Relaxed structures: Mn2Cr3AlSe8

In Mn2Cr3AlSe8, one Se atom in 16 (next to 3 Cr and 1 Mn) was replaced by S, As or I. All runs used one cell of 28 atoms, in which the atoms and the lattice relaxed.

Mn2Cr3AlSe8 (R-3m), spin-polarized, relaxed in r2SCAN+rVV10:
{"group": "R-3m", "cell": {"a": 7.527, "c": 18.327}, "sites": [["Al", "3a", 0, 0, 0], ["Cr", "9d", 0, 0.5, 0.5], ["Mn", "6c", 0, 0, 0.3758], ["Se", "6c", 0, 0, 0.2397], ["Se", "18h", 0.0283, 0.5141, 0.7535]]}

Mn2Cr3AlSe8 (R-3m), spin-polarized, relaxed in HSE12:
{"group": "R-3m", "cell": {"a": 7.58, "c": 18.43}, "sites": [["Al", "3a", 0, 0, 0], ["Cr", "9d", 0, 0.5, 0.5], ["Mn", "6c", 0, 0, 0.3761], ["Se", "6c", 0, 0, 0.2384], ["Se", "18h", 0.0321, 0.5161, 0.7537]]}

S substituting for Se (next to 3 Cr and 1 Mn) in Mn2Cr3AlSe8 (R-3m), 1 in 16, spin-polarized, relaxed in r2SCAN:
28
Lattice="-7.5323 0 0 3.7661 -6.5232 0 0 4.3488 12.2443" pbc="T T T"
Mn -3.766 -2.174 0.775
Se -3.766 -4.535 1.6
Se -5.81 -0.994 1.6
Se -1.722 -0.994 1.6
Se 0 -4.349 1.77
Cr 0 -2.142 3.092
Cr -5.677 1.071 3.092
Cr -1.855 1.071 3.092
S 0 0 4.326
Se -1.725 -3.353 4.547
Se 1.725 -3.353 4.547
Se -3.766 0.183 4.547
Mn -3.766 -2.174 5.354
Al -3.766 2.174 6.151
Mn 0 0 6.729
Se 0 -2.338 7.706
Se -5.508 1.169 7.706
Se -2.025 1.169 7.706
Se -3.766 -2.174 7.848
Cr -1.884 -3.261 9.177
Cr 1.884 -3.261 9.177
Cr -3.766 -0.001 9.177
Se -3.766 2.174 10.515
Se -2.041 -1.178 10.653
Se 2.041 -1.178 10.653
Se 0 2.357 10.653
Mn 0 0 11.505
Al 3.766 -2.174 12.242

S substituting for Se (next to 3 Cr and 1 Mn) in Mn2Cr3AlSe8 (R-3m), 1 in 16, spin-polarized, relaxed in PBEsol:
28
Lattice="-7.4242 0 0 3.7121 -6.4296 0 0 4.2864 12.0696" pbc="T T T"
Mn -3.712 -2.143 0.761
Se -3.712 -4.453 1.588
Se -5.712 -0.988 1.588
Se -1.712 -0.988 1.588
Se 0 -4.286 1.745
Cr 0 -2.109 3.051
Cr -5.598 1.054 3.051
Cr -1.826 1.054 3.051
S 0 0 4.261
Se -1.713 -3.297 4.472
Se 1.713 -3.297 4.472
Se -3.712 0.165 4.472
Mn -3.712 -2.143 5.28
Al -3.712 2.143 6.067
Mn 0 0 6.617
Se 0 -2.283 7.609
Se -5.447 1.142 7.609
Se -1.977 1.142 7.609
Se -3.712 -2.143 7.729
Cr -1.857 -3.214 9.045
Cr 1.857 -3.214 9.045
Cr -3.712 -0.001 9.045
Se -3.712 2.143 10.371
Se -1.996 -1.153 10.488
Se 1.996 -1.153 10.488
Se 0 2.305 10.488
Mn 0 0 11.351
Al -3.712 -2.143 12.066

S substituting for Se (next to 3 Cr and 1 Mn) in Mn2Cr3AlSe8 (R-3m), 1 in 16, spin-polarized, relaxed in r2SCAN+rVV10:
28
Lattice="-7.4991 0 0 3.7496 -6.4944 0 0 4.3296 12.1942" pbc="T T T"
Mn -3.75 -2.165 0.771
Se -3.75 -4.511 1.593
Se -5.781 -0.992 1.593
Se -1.718 -0.992 1.593
Se 0 -4.33 1.76
Cr 0 -2.133 3.079
Cr -5.652 1.067 3.079
Cr -1.848 1.067 3.079
S 0 0 4.309
Se -1.72 -3.337 4.529
Se 1.72 -3.337 4.529
Se -3.75 0.179 4.529
Mn -3.75 -2.165 5.332
Al -3.75 2.165 6.127
Mn 0 0 6.7
Se 0 -2.323 7.675
Se -5.487 1.161 7.675
Se -2.012 1.161 7.675
Se -3.75 -2.165 7.813
Cr -1.875 -3.247 9.14
Cr 1.875 -3.247 9.14
Cr -3.75 -0.001 9.14
Se -3.75 2.165 10.475
Se -2.029 -1.171 10.61
Se 2.029 -1.171 10.61
Se 0 2.343 10.61
Mn 0 0 11.458
Al 3.75 -2.165 12.192

S substituting for Se (next to 3 Cr and 1 Mn) in Mn2Cr3AlSe8 (R-3m), 1 in 16, spin-polarized, relaxed in HSE12:
28
Lattice="-7.553 0 0 3.7765 -6.5411 0 0 4.3608 12.2597" pbc="T T T"
Mn -3.777 -2.18 0.783
Se -3.777 -4.569 1.607
Se -5.845 -0.986 1.607
Se -1.708 -0.986 1.607
Se 0 -4.361 1.792
Cr 0 -2.149 3.095
Cr -5.692 1.074 3.095
Cr -1.861 1.074 3.095
S 0 0 4.312
Se -1.71 -3.373 4.547
Se 1.71 -3.373 4.547
Se -3.777 0.206 4.547
Mn -3.777 -2.18 5.354
Al -3.777 2.18 6.158
Mn 0 0 6.747
Se 0 -2.367 7.721
Se -5.503 1.183 7.721
Se -2.05 1.183 7.721
Se -3.777 -2.18 7.879
Cr -1.889 -3.27 9.189
Cr 1.889 -3.27 9.189
Cr -3.777 -0.001 9.189
Se -3.777 2.18 10.508
Se -2.066 -1.193 10.662
Se 2.066 -1.193 10.662
Se 0 2.386 10.662
Mn 0 0 11.51
Al 3.777 -2.18 12.257

S substituting for Se (next to 3 Cr and 1 Mn) in Mn2Cr3AlSe8 (R-3m), 1 in 16, spin-polarized, relaxed in HSE06:
28
Lattice="-7.5517 0 0 3.7759 -6.54 0 0 4.36 12.2565" pbc="T T T"
Mn -3.776 -2.18 0.782
Se -3.776 -4.565 1.607
Se -5.841 -0.988 1.607
Se -1.711 -0.988 1.607
Se 0 -4.36 1.79
Cr 0 -2.148 3.095
Cr -5.691 1.074 3.095
Cr -1.86 1.074 3.095
S 0 0 4.313
Se -1.713 -3.371 4.546
Se 1.713 -3.371 4.546
Se -3.776 0.202 4.546
Mn -3.776 -2.18 5.353
Al -3.776 2.18 6.157
Mn 0 0 6.743
Se 0 -2.362 7.719
Se -5.506 1.181 7.719
Se -2.046 1.181 7.719
Se -3.776 -2.18 7.874
Cr -1.889 -3.27 9.187
Cr 1.889 -3.27 9.187
Cr -3.776 -0.001 9.187
Se -3.776 2.18 10.508
Se -2.062 -1.191 10.659
Se 2.062 -1.191 10.659
Se 0 2.381 10.659
Mn 0 0 11.508
Al 3.776 -2.18 12.254

As substituting for Se (next to 3 Cr and 1 Mn) in Mn2Cr3AlSe8 (R-3m), 1 in 16, spin-polarized, relaxed in r2SCAN:
28
Lattice="-7.5248 0 0 3.7624 -6.5167 0 0 4.3445 12.3159" pbc="T T T"
Mn -3.762 -2.172 0.776
Se -3.762 -4.53 1.603
Se -5.804 -0.993 1.603
Se -1.72 -0.993 1.603
Se 0 -4.344 1.698
Cr 0 -2.151 3.089
Cr -5.662 1.075 3.089
Cr -1.863 1.075 3.089
As 0 0 4.459
Se -1.722 -3.35 4.558
Se 1.722 -3.35 4.558
Se -3.762 0.184 4.558
Mn -3.762 -2.172 5.385
Al -3.762 2.172 6.165
Mn 0 0 6.898
Se 0 -2.353 7.764
Se -5.487 1.176 7.764
Se -2.037 1.176 7.764
Se -3.762 -2.172 7.889
Cr -3.762 0.001 9.233
Cr -5.642 3.258 9.233
Cr -1.882 3.258 9.233
Se -3.762 2.172 10.586
Se -2.04 -1.178 10.71
Se 2.04 -1.178 10.71
Se 0 2.356 10.71
Mn 0 0 11.547
Al -3.762 -2.172 12.31

As substituting for Se (next to 3 Cr and 1 Mn) in Mn2Cr3AlSe8 (R-3m), 1 in 16, spin-polarized, relaxed in PBEsol:
28
Lattice="-7.4244 0 0 3.7122 -6.4297 0 0 4.2865 12.1" pbc="T T T"
Al 0 0 0.005
Mn -3.712 -2.143 0.766
Se -3.712 -4.451 1.596
Se -5.711 -0.989 1.596
Se -1.713 -0.989 1.596
Se 0 -4.286 1.66
Cr 0 -2.125 3.043
Cr -5.584 1.063 3.043
Cr -1.841 1.063 3.043
As 0 0 4.382
Se -1.715 -3.296 4.466
Se 1.715 -3.296 4.466
Se -3.712 0.163 4.466
Mn -3.712 -2.143 5.286
Al -3.712 2.143 6.053
Mn 0 0 6.776
Se 0 -2.299 7.631
Se -5.433 1.15 7.631
Se -1.991 1.15 7.631
Se -3.712 -2.143 7.74
Cr -1.856 -3.215 9.066
Cr 1.856 -3.215 9.066
Cr -3.712 0 9.066
Se -3.712 2.143 10.405
Se -1.999 -1.154 10.509
Se 1.999 -1.154 10.509
Se 0 2.308 10.509
Mn 0 0 11.341

As substituting for Se (next to 3 Cr and 1 Mn) in Mn2Cr3AlSe8 (R-3m), 1 in 16, spin-polarized, relaxed in r2SCAN+rVV10:
28
Lattice="-7.4962 0 0 3.7481 -6.4919 0 0 4.328 12.254" pbc="T T T"
Mn -3.748 -2.164 0.773
Se -3.748 -4.509 1.596
Se -5.779 -0.992 1.596
Se -1.717 -0.992 1.596
Se 0 -4.328 1.687
Cr 0 -2.144 3.075
Cr -5.639 1.072 3.075
Cr -1.857 1.072 3.075
As 0 0 4.435
Se -1.718 -3.336 4.536
Se 1.718 -3.336 4.536
Se -3.748 0.18 4.536
Mn -3.748 -2.164 5.356
Al -3.748 2.164 6.133
Mn 0 0 6.863
Se 0 -2.339 7.723
Se -5.471 1.169 7.723
Se -2.025 1.169 7.723
Se -3.748 -2.164 7.845
Cr -1.873 -3.246 9.186
Cr 1.873 -3.246 9.186
Cr -3.748 0.001 9.186
Se -3.748 2.164 10.535
Se -2.03 -1.172 10.656
Se 2.03 -1.172 10.656
Se 0 2.344 10.656
Mn 0 0 11.487
Al 3.748 -2.164 12.252

I substituting for Se (next to 3 Cr and 1 Mn) in Mn2Cr3AlSe8 (R-3m), 1 in 16, spin-polarized, relaxed in r2SCAN:
28
Lattice="-7.6291 0 0 3.8145 -6.607 0 0 4.4046 12.3427" pbc="T T T"
Mn -3.815 -2.202 0.786
Se -3.815 -4.604 1.58
Se 0 -4.405 1.641
Se -5.894 -1.002 1.58
Se -1.735 -1.002 1.58
Cr -1.861 -5.479 2.995
Cr 1.861 -5.479 2.995
Cr 0 -2.256 2.995
Se -1.743 -3.398 4.515
Se 1.743 -3.398 4.515
Se -3.815 0.19 4.515
I 0 0 4.706
Mn -3.815 -2.202 5.378
Al 0 -4.405 6.079
Mn 0 0 7.48
Se 0 -2.446 7.79
Se -5.511 1.223 7.79
Se -2.118 1.223 7.79
Se -3.815 -2.202 7.897
Cr -3.815 0.006 9.263
Cr -5.717 3.301 9.263
Cr -1.912 3.301 9.263
Se -3.815 2.202 10.619
Se -2.075 -1.198 10.714
Se 2.075 -1.198 10.714
Se 0 2.396 10.714
Mn 0 0 11.488
Al -3.815 -2.202 12.324

I substituting for Se (next to 3 Cr and 1 Mn) in Mn2Cr3AlSe8 (R-3m), 1 in 16, spin-polarized, relaxed in PBEsol:
28
Lattice="-7.4941 0 0 3.7471 -6.4901 0 0 4.3267 12.1491" pbc="T T T"
Mn -3.747 -2.163 0.777
Se -3.747 -4.503 1.576
Se 0 -4.327 1.611
Se -5.773 -0.993 1.576
Se -1.721 -0.993 1.576
Cr -1.818 -5.377 2.954
Cr 1.818 -5.377 2.954
Cr 0 -2.227 2.954
Se -1.726 -3.33 4.429
Se 1.726 -3.33 4.429
Se -3.747 0.171 4.429
I 0 0 4.605
Mn -3.747 -2.163 5.287
Al 0 -4.327 6.002
Mn 0 0 7.365
Se 0 -2.389 7.679
Se -5.426 1.194 7.679
Se -2.069 1.194 7.679
Se -3.747 -2.163 7.763
Cr -3.747 0.006 9.118
Cr -5.615 3.242 9.118
Cr -1.879 3.242 9.118
Se -2.024 -1.169 10.537
Se 2.024 -1.169 10.537
Se -3.747 2.163 10.462
Se 0 2.337 10.537
Mn 0 0 11.281
Al -3.747 -2.163 12.129

I substituting for Se (next to 3 Cr and 1 Mn) in Mn2Cr3AlSe8 (R-3m), 1 in 16, spin-polarized, relaxed in r2SCAN+rVV10:
28
Lattice="-7.5961 0 0 3.7981 -6.5785 0 0 4.3856 12.2841" pbc="T T T"
Mn -3.798 -2.193 0.785
Se -3.798 -4.58 1.573
Se 0 -4.386 1.629
Se -5.866 -0.999 1.573
Se -1.73 -0.999 1.573
Cr -1.853 -5.456 2.983
Cr 1.853 -5.456 2.983
Cr 0 -2.246 2.983
Se -1.74 -3.381 4.494
Se 1.74 -3.381 4.494
Se -3.798 0.184 4.494
I 0 0 4.689
Mn -3.798 -2.193 5.352
Al 0 -4.386 6.048
Mn 0 0 7.455
Se 0 -2.434 7.748
Se -5.488 1.217 7.748
Se -2.108 1.217 7.748
Se -3.798 -2.193 7.856
Cr -3.798 0.006 9.218
Cr -5.692 3.286 9.218
Cr -1.905 3.286 9.218
Se -3.798 2.193 10.572
Se -2.063 -1.191 10.663
Se 2.062 -1.191 10.663
Se 0 2.382 10.663
Mn 0 0 11.431
Al -3.798 -2.193 12.266
